Relaxed crystal structures

Na7EuBe8SiO4(AsO4)7 (C2), relaxed in r2SCAN:
{"group": "I2", "cell": {"a": 9.8, "b": 14.138, "c": 9.843, "beta": 89.72}, "sites": [["Eu", "2a", 0, 0.012, 0], ["Na", "2a", 0, 0.4685, 0], ["Na", "2b", 0, 0.0149, 0.5], ["Na", "2b", 0, 0.4777, 0.5], ["Na", "4c", 0.2406, 0.2452, 0.24], ["Na", "4c", 0.7574, 0.2516, 0.2476], ["Si", "2a", 0, 0.2422, 0], ["As", "2a", 0, 0.7572, 0], ["As", "2b", 0, 0.2444, 0.5], ["As", "2b", 0, 0.7528, 0.5], ["As", "4c", 0.257, 0.0008, 0.2457], ["As", "4c", 0.7441, -0.0024, 0.2632], ["Be", "4c", 0.2556, 0.1265, -0.0062], ["Be", "4c", 0.2427, 0.6259, 0.0057], ["Be", "4c", -0.0011, 0.3663, 0.2451], ["Be", "4c", 0.0008, 0.8763, 0.2556], ["O", "4c", 0.1226, 0.1737, 0.0564], ["O", "4c", 0.9432, 0.3065, 0.1241], ["O", "4c", 0.1266, 0.6941, 0.0703], ["O", "4c", 0.9296, 0.8251, 0.1242], ["O", "4c", 0.1257, 0.1775, 0.568], ["O", "4c", 0.9319, 0.3122, 0.6237], ["O", "4c", 0.1247, 0.6891, 0.5723], ["O", "4c", 0.9275, 0.8165, 0.6261], ["O", "4c", 0.3751, 0.931, 0.3157], ["O", "4c", 0.125, 0.9365, 0.1842], ["O", "4c", 0.189, 0.0723, 0.3649], ["O", "4c", 0.3251, 0.0589, 0.1118], ["O", "4c", 0.8783, 0.9372, 0.3271], ["O", "4c", 0.6271, 0.9278, 0.189], ["O", "4c", 0.6715, 0.0591, 0.3911], ["O", "4c", 0.8073, 0.0685, 0.14]]}

Na7EuBe8SiO4(AsO4)7 (C2), relaxed in PBE0:
{"group": "I2", "cell": {"a": 9.816, "b": 14.263, "c": 9.854, "beta": 89.78}, "sites": [["Eu", "2a", 0, 0.0136, 0], ["Na", "2a", 0, 0.4686, 0], ["Na", "2b", 0, 0.0152, 0.5], ["Na", "2b", 0, 0.478, 0.5], ["Na", "4c", 0.2406, 0.2452, 0.2399], ["Na", "4c", 0.758, 0.2514, 0.2468], ["Si", "2a", 0, 0.2421, 0], ["As", "2a", 0, 0.7573, 0], ["As", "2b", 0, 0.2443, 0.5], ["As", "2b", 0, 0.7531, 0.5], ["As", "4c", 0.257, 0.0007, 0.2459], ["As", "4c", 0.7439, -0.0025, 0.263], ["Be", "4c", 0.2558, 0.1265, -0.0059], ["Be", "4c", 0.2424, 0.6259, 0.0055], ["Be", "4c", -0.0008, 0.3661, 0.245], ["Be", "4c", 0.0007, 0.8766, 0.2554], ["O", "4c", 0.1229, 0.174, 0.0545], ["O", "4c", 0.9452, 0.3059, 0.1245], ["O", "4c", 0.1269, 0.6945, 0.0676], ["O", "4c", 0.9319, 0.8244, 0.1245], ["O", "4c", 0.1257, 0.1779, 0.566], ["O", "4c", 0.934, 0.3114, 0.6239], ["O", "4c", 0.1251, 0.6897, 0.5697], ["O", "4c", 0.9299, 0.8161, 0.6264], ["O", "4c", 0.3752, 0.9313, 0.3137], ["O", "4c", 0.1242, 0.9379, 0.1863], ["O", "4c", 0.1919, 0.0718, 0.3651], ["O", "4c", 0.3231, 0.0582, 0.1119], ["O", "4c", 0.8785, 0.938, 0.3248], ["O", "4c", 0.6268, 0.928, 0.1914], ["O", "4c", 0.6735, 0.0585, 0.391], ["O", "4c", 0.8045, 0.0675, 0.1394]]}

Na7GdBe8AlO4(AsO4)7 (C2), relaxed in r2SCAN:
{"group": "I2", "cell": {"a": 9.733, "b": 14.205, "c": 9.846, "beta": 89.65}, "sites": [["Gd", "2a", 0, 0.0262, 0], ["Na", "2a", 0, 0.4556, 0], ["Na", "2b", 0, 0.0179, 0.5], ["Na", "2b", 0, 0.4704, 0.5], ["Na", "4c", 0.2373, 0.2443, 0.2373], ["Na", "4c", 0.7564, 0.2512, 0.2471], ["Al", "2a", 0, 0.2406, 0], ["As", "2a", 0, 0.7623, 0], ["As", "2b", 0, 0.2429, 0.5], ["As", "2b", 0, 0.756, 0.5], ["As", "4c", 0.2577, 0.0018, 0.246], ["As", "4c", 0.7389, -0.0028, 0.2637], ["Be", "4c", 0.261, 0.1226, 0], ["Be", "4c", 0.2394, 0.6275, 0.004], ["Be", "4c", -0.0005, 0.3642, 0.2467], ["Be", "4c", -0.0039, 0.8807, 0.2552], ["O", "4c", 0.1216, 0.1574, 0.0638], ["O", "4c", 0.9375, 0.3081, 0.1309], ["O", "4c", 0.1272, 0.6992, 0.0694], ["O", "4c", 0.9276, 0.8311, 0.1222], ["O", "4c", 0.1252, 0.1757, 0.5697], ["O", "4c", 0.9292, 0.3111, 0.6211], ["O", "4c", 0.1279, 0.6919, 0.5671], ["O", "4c", 0.9305, 0.819, 0.6292], ["O", "4c", 0.3644, 0.9237, 0.3151], ["O", "4c", 0.1136, 0.9493, 0.1808], ["O", "4c", 0.1942, 0.0736, 0.3668], ["O", "4c", 0.3363, 0.0561, 0.1144], ["O", "4c", 0.8723, 0.9374, 0.3309], ["O", "4c", 0.6199, 0.9319, 0.1864], ["O", "4c", 0.6663, 0.0623, 0.3878], ["O", "4c", 0.8073, 0.0627, 0.135]]}

Na7EuBe8SiO4(AsO4)7 (I-4), relaxed in r2SCAN:
{"group": "I-4", "cell": {"a": 9.837, "c": 14.095}, "sites": [["Eu", "2a", 0, 0, 0], ["Na", "2b", 0, 0, 0.5], ["Na", "4f", 0, 0.5, 0.0198], ["Na", "8g", 0.2428, 0.2569, 0.2532], ["Si", "2c", 0, 0.5, 0.25], ["As", "2d", 0, 0.5, 0.75], ["As", "4e", 0, 0, 0.2506], ["As", "8g", 0.2562, 0.2515, -0.0011], ["Be", "8g", 0.0012, 0.257, 0.1292], ["Be", "8g", -0.0008, 0.2513, 0.6261], ["O", "8g", 0.0693, 0.1211, 0.1801], ["O", "8g", 0.1255, 0.9293, 0.3154], ["O", "8g", 0.059, 0.6235, 0.1855], ["O", "8g", 0.0704, 0.6271, 0.6861], ["O", "8g", 0.3232, 0.3763, 0.932], ["O", "8g", 0.1871, 0.1264, 0.9315], ["O", "8g", 0.3815, 0.1795, 0.0628], ["O", "8g", 0.1287, 0.315, 0.0646]]}

Na7GdBe8GaO4(AsO4)7 (C2), relaxed in r2SCAN:
{"group": "I2", "cell": {"a": 9.743, "b": 14.216, "c": 9.861, "beta": 89.64}, "sites": [["Gd", "2a", 0, 0.0263, 0], ["Na", "2a", 0, 0.458, 0], ["Na", "2b", 0, 0.0173, 0.5], ["Na", "2b", 0, 0.4712, 0.5], ["Na", "4c", 0.2389, 0.2453, 0.239], ["Na", "4c", 0.7534, 0.2477, 0.2484], ["Ga", "2a", 0, 0.2431, 0], ["As", "2a", 0, 0.7619, 0], ["As", "2b", 0, 0.2427, 0.5], ["As", "2b", 0, 0.7561, 0.5], ["As", "4c", 0.2583, 0.0006, 0.2464], ["As", "4c", 0.7392, -0.0017, 0.262], ["Be", "4c", 0.2617, 0.122, 0.0028], ["Be", "4c", 0.2393, 0.6269, 0.0039], ["Be", "4c", -0.0028, 0.3657, 0.2482], ["Be", "4c", -0.0041, 0.8808, 0.2545], ["O", "4c", 0.1231, 0.1545, 0.0713], ["O", "4c", 0.9271, 0.3129, 0.133], ["O", "4c", 0.127, 0.6986, 0.0692], ["O", "4c", 0.9276, 0.8306, 0.1221], ["O", "4c", 0.1254, 0.1754, 0.5685], ["O", "4c", 0.9308, 0.3107, 0.622], ["O", "4c", 0.1286, 0.6918, 0.5649], ["O", "4c", 0.932, 0.8191, 0.6296], ["O", "4c", 0.3654, 0.9224, 0.315], ["O", "4c", 0.1148, 0.9482, 0.1803], ["O", "4c", 0.1953, 0.0714, 0.3682], ["O", "4c", 0.3377, 0.055, 0.1156], ["O", "4c", 0.8729, 0.9389, 0.3287], ["O", "4c", 0.6198, 0.9342, 0.1835], ["O", "4c", 0.6665, 0.0635, 0.3858], ["O", "4c", 0.8077, 0.0643, 0.1338]]}

Na7EuBe8GeO4(AsO4)7 (C2), relaxed in r2SCAN:
{"group": "I2", "cell": {"a": 9.82, "b": 14.17, "c": 9.869, "beta": 89.68}, "sites": [["Eu", "2a", 0, 0.0102, 0], ["Na", "2a", 0, 0.4717, 0], ["Na", "2b", 0, 0.0142, 0.5], ["Na", "2b", 0, 0.4782, 0.5], ["Na", "4c", 0.243, 0.2479, 0.2435], ["Na", "4c", 0.753, 0.2474, 0.2497], ["Ge", "2a", 0, 0.2433, 0], ["As", "2a", 0, 0.7568, 0], ["As", "2b", 0, 0.2445, 0.5], ["As", "2b", 0, 0.7528, 0.5], ["As", "4c", 0.2585, -0.0007, 0.2467], ["As", "4c", 0.7446, -0.0007, 0.2602], ["Be", "4c", 0.2573, 0.125, -0.0018], ["Be", "4c", 0.2427, 0.6253, 0.0053], ["Be", "4c", -0.0046, 0.3682, 0.2475], ["Be", "4c", 0.0005, 0.8768, 0.2551], ["O", "4c", 0.1263, 0.1691, 0.0685], ["O", "4c", 0.9296, 0.3118, 0.1284], ["O", "4c", 0.1264, 0.6935, 0.0695], ["O", "4c", 0.9303, 0.825, 0.1238], ["O", "4c", 0.1258, 0.1775, 0.5664], ["O", "4c", 0.9338, 0.3123, 0.6242], ["O", "4c", 0.1253, 0.6887, 0.5695], ["O", "4c", 0.9299, 0.8167, 0.6265], ["O", "4c", 0.3762, 0.929, 0.3163], ["O", "4c", 0.1266, 0.9355, 0.1845], ["O", "4c", 0.1912, 0.0697, 0.367], ["O", "4c", 0.3282, 0.0567, 0.1135], ["O", "4c", 0.8786, 0.9392, 0.3239], ["O", "4c", 0.6267, 0.9317, 0.1846], ["O", "4c", 0.6721, 0.061, 0.3878], ["O", "4c", 0.8083, 0.0703, 0.1374]]}

Na7EuBe8SiO4(AsO4)7 (P1), relaxed in r2SCAN:
{"group": "P1", "cell": {"a": 9.813, "b": 9.802, "c": 9.911, "alpha": 60.35, "beta": 60.43, "gamma": 90.06}, "sites": [["Eu", "1a", 0.012, 0.0093, 0.9996], ["Na", "1a", 0.4972, 0.5019, -0.0108], ["Na", "1a", 0.018, 0.5022, -0.0215], ["Na", "1a", 0.4805, -0.0063, 0.0326], ["Na", "1a", 0.0268, 0.0246, 0.4461], ["Na", "1a", 0.4769, 0.4768, 0.553], ["Na", "1a", 0.0019, 0.4969, 0.5054], ["Na", "1a", 0.4996, 0.0023, 0.4972], ["Si", "1a", 0.252, 0.2574, -0.0012], ["As", "1a", 0.7493, 0.7418, 0.0035], ["As", "1a", 0.2542, 0.7441, 0.01], ["As", "1a", 0.7467, 0.2572, -0.0095], ["As", "1a", 0.7475, 0.7491, 0.4942], ["As", "1a", 0.2523, 0.2474, 0.512], ["As", "1a", 0.7576, 0.245, 0.4998], ["As", "1a", 0.2478, 0.7575, 0.4977], ["Be", "1a", 0.877, 0.1338, 0.2424], ["Be", "1a", 0.3724, 0.1333, 0.246], ["Be", "1a", 0.8747, 0.6145, 0.253], ["Be", "1a", 0.3776, 0.6212, 0.2588], ["Be", "1a", 0.875, 0.1196, 0.7501], ["Be", "1a", 0.3843, 0.1247, 0.7578], ["Be", "1a", 0.8743, 0.6305, 0.7434], ["Be", "1a", 0.3731, 0.6249, 0.7539], ["O", "1a", 0.3754, 0.4451, 0.8692], ["O", "1a", 0.2681, 0.1986, 0.8641], ["O", "1a", 0.2999, 0.1294, 0.1382], ["O", "1a", 0.0597, 0.2489, 0.1169], ["O", "1a", 0.8816, 0.9353, 0.8747], ["O", "1a", 0.7413, 0.6827, 0.8738], ["O", "1a", 0.8231, 0.6132, 0.1211], ["O", "1a", 0.5612, 0.7486, 0.1358], ["O", "1a", 0.3827, 0.9362, 0.8881], ["O", "1a", 0.2516, 0.696, 0.8706], ["O", "1a", 0.3118, 0.6059, 0.1418], ["O", "1a", 0.0595, 0.743, 0.1443], ["O", "1a", 0.889, 0.4457, 0.8535], ["O", "1a", 0.744, 0.1871, 0.8661], ["O", "1a", 0.7991, 0.1211, 0.1315], ["O", "1a", 0.5586, 0.2639, 0.1205], ["O", "1a", 0.8877, 0.9414, 0.347], ["O", "1a", 0.7449, 0.6851, 0.3645], ["O", "1a", 0.8079, 0.6177, 0.6267], ["O", "1a", 0.5597, 0.759, 0.621], ["O", "1a", 0.3809, 0.4387, 0.3919], ["O", "1a", 0.2503, 0.1949, 0.3759], ["O", "1a", 0.3081, 0.1075, 0.6471], ["O", "1a", 0.0577, 0.2412, 0.6546], ["O", "1a", 0.8904, 0.437, 0.3692], ["O", "1a", 0.7453, 0.1832, 0.374], ["O", "1a", 0.8295, 0.1144, 0.6181], ["O", "1a", 0.5689, 0.2471, 0.6353], ["O", "1a", 0.3855, 0.948, 0.3646], ["O", "1a", 0.2502, 0.6965, 0.3642], ["O", "1a", 0.2975, 0.6204, 0.6394], ["O", "1a", 0.0556, 0.7641, 0.6207]]}

Na7Be8GaCmO4(AsO4)7 (C2), relaxed in PBE0:
{"group": "I2", "cell": {"a": 9.78, "b": 14.347, "c": 9.891, "beta": 89.67}, "sites": [["Cm", "2a", 0, 0.0252, 0], ["Na", "2a", 0, 0.4571, 0], ["Na", "2b", 0, 0.018, 0.5], ["Na", "2b", 0, 0.4719, 0.5], ["Na", "4c", 0.2384, 0.2455, 0.2399], ["Na", "4c", 0.7548, 0.2471, 0.247], ["Ga", "2a", 0, 0.2434, 0], ["As", "2a", 0, 0.7616, 0], ["As", "2b", 0, 0.2428, 0.5], ["As", "2b", 0, 0.7556, 0.5], ["As", "4c", 0.259, 0.0003, 0.2468], ["As", "4c", 0.7394, -0.0015, 0.262], ["Be", "4c", 0.2619, 0.1223, 0.003], ["Be", "4c", 0.2392, 0.6268, 0.004], ["Be", "4c", -0.0036, 0.3658, 0.2482], ["Be", "4c", -0.0039, 0.8803, 0.255], ["O", "4c", 0.1239, 0.1557, 0.0692], ["O", "4c", 0.9286, 0.3126, 0.1333], ["O", "4c", 0.1272, 0.6988, 0.0663], ["O", "4c", 0.9308, 0.8297, 0.1224], ["O", "4c", 0.1254, 0.1759, 0.5656], ["O", "4c", 0.9338, 0.31, 0.6225], ["O", "4c", 0.1284, 0.6918, 0.5625], ["O", "4c", 0.9346, 0.8182, 0.6293], ["O", "4c", 0.367, 0.9233, 0.3132], ["O", "4c", 0.116, 0.9475, 0.1846], ["O", "4c", 0.1987, 0.0712, 0.3676], ["O", "4c", 0.3345, 0.0535, 0.1145], ["O", "4c", 0.8736, 0.9399, 0.3256], ["O", "4c", 0.6201, 0.9348, 0.1856], ["O", "4c", 0.6692, 0.0624, 0.3866], ["O", "4c", 0.8049, 0.065, 0.1348]]}

Na7Be8MnSiO4(AsO4)7 (C2), relaxed in r2SCAN:
{"group": "I2", "cell": {"a": 9.682, "b": 14.145, "c": 9.682, "beta": 90.13}, "sites": [["Mn", "2a", 0, 0.0375, 0], ["Na", "2a", 0, 0.4687, 0], ["Na", "2b", 0, 0.0025, 0.5], ["Na", "2b", 0, 0.491, 0.5], ["Na", "4c", 0.2457, 0.243, 0.241], ["Na", "4c", 0.7573, 0.2563, 0.248], ["Si", "2a", 0, 0.246, 0], ["As", "2a", 0, 0.7506, 0], ["As", "2b", 0, 0.241, 0.5], ["As", "2b", 0, 0.758, 0.5], ["As", "4c", 0.2461, 0.0019, 0.2433], ["As", "4c", 0.7414, -0.0044, 0.254], ["Be", "4c", 0.2552, 0.1272, -0.0013], ["Be", "4c", 0.2453, 0.6229, 0.0002], ["Be", "4c", 0.0068, 0.3663, 0.2499], ["Be", "4c", -0.005, 0.8785, 0.2457], ["O", "4c", 0.1194, 0.174, 0.0595], ["O", "4c", 0.9428, 0.3107, 0.1246], ["O", "4c", 0.1277, 0.6868, 0.0721], ["O", "4c", 0.927, 0.8156, 0.126], ["O", "4c", 0.1251, 0.1755, 0.5757], ["O", "4c", 0.9251, 0.3078, 0.6224], ["O", "4c", 0.1267, 0.6918, 0.5706], ["O", "4c", 0.9273, 0.8228, 0.628], ["O", "4c", 0.3592, 0.9251, 0.3114], ["O", "4c", 0.1048, 0.9512, 0.1657], ["O", "4c", 0.1804, 0.0671, 0.3726], ["O", "4c", 0.3278, 0.0664, 0.1221], ["O", "4c", 0.8691, 0.9311, 0.3246], ["O", "4c", 0.6173, 0.9296, 0.1804], ["O", "4c", 0.6693, 0.0607, 0.3801], ["O", "4c", 0.8141, 0.0601, 0.1247]]}

Na7Be8MnSiO4(AsO4)7 (P1), relaxed in r2SCAN:
{"group": "P1", "cell": {"a": 9.662, "b": 9.672, "c": 9.843, "alpha": 60.72, "beta": 60.59, "gamma": 90.18}, "sites": [["Mn", "1a", 0.008, 0.0069, 0.0005], ["Na", "1a", 0.4946, 0.5, -0.0133], ["Na", "1a", 0.0007, 0.4878, 0.0053], ["Na", "1a", 0.4916, 0.0059, 0.0047], ["Na", "1a", 0.0278, 0.0303, 0.4396], ["Na", "1a", 0.4749, 0.4772, 0.546], ["Na", "1a", -0.0028, 0.4969, 0.5054], ["Na", "1a", 0.4918, -0.006, 0.5106], ["Si", "1a", 0.2468, 0.2462, 0.0032], ["As", "1a", 0.7476, 0.751, 0.0022], ["As", "1a", 0.2444, 0.7455, 0.0046], ["As", "1a", 0.7588, 0.2618, -0.0179], ["As", "1a", 0.7418, 0.7446, 0.4999], ["As", "1a", 0.2553, 0.2548, 0.4989], ["As", "1a", 0.7521, 0.2438, 0.5003], ["As", "1a", 0.2482, 0.7611, 0.4926], ["Be", "1a", 0.8804, 0.1283, 0.2418], ["Be", "1a", 0.3811, 0.133, 0.2396], ["Be", "1a", 0.8656, 0.6184, 0.2525], ["Be", "1a", 0.3724, 0.6283, 0.2523], ["Be", "1a", 0.8786, 0.1262, 0.7469], ["Be", "1a", 0.3721, 0.118, 0.7589], ["Be", "1a", 0.8767, 0.6379, 0.7411], ["Be", "1a", 0.3664, 0.6168, 0.7536], ["O", "1a", 0.3756, 0.4355, 0.8575], ["O", "1a", 0.2338, 0.1672, 0.8908], ["O", "1a", 0.3124, 0.1266, 0.1272], ["O", "1a", 0.0598, 0.2448, 0.1352], ["O", "1a", 0.8841, 0.9433, 0.8901], ["O", "1a", 0.7443, 0.6993, 0.8635], ["O", "1a", 0.808, 0.6089, 0.1286], ["O", "1a", 0.5566, 0.7622, 0.1255], ["O", "1a", 0.3869, 0.9342, 0.8711], ["O", "1a", 0.2375, 0.6837, 0.8755], ["O", "1a", 0.2958, 0.6052, 0.1447], ["O", "1a", 0.0508, 0.7653, 0.1224], ["O", "1a", 0.8958, 0.4537, 0.853], ["O", "1a", 0.7485, 0.2013, 0.8524], ["O", "1a", 0.831, 0.1245, 0.1022], ["O", "1a", 0.5689, 0.2623, 0.1237], ["O", "1a", 0.8861, 0.9365, 0.3483], ["O", "1a", 0.7313, 0.6764, 0.3759], ["O", "1a", 0.8047, 0.614, 0.632], ["O", "1a", 0.5524, 0.7533, 0.6324], ["O", "1a", 0.3866, 0.4477, 0.3774], ["O", "1a", 0.2554, 0.2029, 0.3599], ["O", "1a", 0.3098, 0.1125, 0.6344], ["O", "1a", 0.0611, 0.2534, 0.6381], ["O", "1a", 0.8872, 0.4393, 0.3651], ["O", "1a", 0.7417, 0.1808, 0.3719], ["O", "1a", 0.8235, 0.1118, 0.6223], ["O", "1a", 0.5598, 0.2449, 0.6396], ["O", "1a", 0.3922, 0.949, 0.3629], ["O", "1a", 0.2425, 0.7005, 0.3606], ["O", "1a", 0.2978, 0.6183, 0.6316], ["O", "1a", 0.0575, 0.7753, 0.6145]]}

Na7Be8MnSiO4(AsO4)7 (I-4), relaxed in r2SCAN:
{"group": "I-4", "cell": {"a": 9.672, "c": 14.166}, "sites": [["Na", "2a", 0, 0, 0], ["Na", "4f", 0, 0.5, 0.0312], ["Na", "8g", 0.2409, 0.2552, 0.2491], ["Be", "8g", 0.0067, 0.7487, 0.37], ["Be", "8g", 0.0081, 0.2558, 0.8763], ["Mn", "2b", 0, 0, 0.5], ["Si", "2c", 0, 0.5, 0.25], ["As", "2d", 0, 0.5, 0.75], ["As", "4e", 0, 0, 0.2429], ["As", "8g", 0.2406, 0.256, 0.5017], ["O", "8g", 0.0595, 0.3745, 0.3158], ["O", "8g", 0.0705, 0.8732, 0.8231], ["O", "8g", 0.0718, 0.8785, 0.3124], ["O", "8g", 0.0777, 0.3743, 0.813], ["O", "8g", 0.1074, 0.1741, 0.4438], ["O", "8g", 0.11, 0.6692, 0.9406], ["O", "8g", 0.1373, 0.1796, 0.9297], ["O", "8g", 0.1386, 0.6858, 0.4276]]}
